Relaxed structures from a DFT study of gaseous GaMe2(OH); name: hydroxodimethylgallium

They can include metastable forms and fragments. An ion may have rearranged or come apart. Learned potentials proposed many of the starting structures.

The neutral form of GaMe2(OH) (2 C, 1 Ga, 7 H and 1 O atoms, singlet), relaxed in ωB97X-D3(BJ):
11
pbc="F F F"
Ga -0.321 0.031 -0.08
C -0.291 -1.698 0.833
H 0.425 -2.377 0.363
H -1.28 -2.158 0.81
H 0.014 -1.577 1.876
C 1.143 1.289 -0.449
H 0.905 2.279 -0.05
H 1.285 1.398 -1.528
H 2.087 0.96 -0.012
O -1.963 0.502 -0.657
H -2.004 1.349 -1.106

The cation of GaMe2(OH) (2 C, 1 Ga, 7 H and 1 O atoms, charge +1, doublet), relaxed in ωB97X-D3(BJ):
11
pbc="F F F"
Ga 0.113 -0.446 -0.518
C 1.259 -0.809 0.993
H 1.885 -1.665 0.736
H 1.873 0.071 1.188
H 0.637 -1.035 1.86
C -1.143 1.362 0.118
H -0.834 1.592 1.132
H -2.094 0.852 -0.033
H -0.785 1.998 -0.69
O -0.593 -0.615 -2.087
H -0.317 -1.306 -2.699

The anion of GaMe2(OH) (2 C, 1 Ga, 7 H and 1 O atoms, charge -1, doublet), relaxed in ωB97X-D3(BJ):
11
pbc="F F F"
Ga -0.318 -0.228 -0.646
C -0.27 -1.6 0.841
H 0.681 -2.144 0.854
H -1.08 -2.327 0.742
H -0.387 -1.089 1.807
C 1.155 1.171 -0.505
H 1.082 1.676 0.469
H 1.072 1.929 -1.29
H 2.148 0.712 -0.58
O -1.999 0.625 -0.496
H -2.084 1.275 -1.197
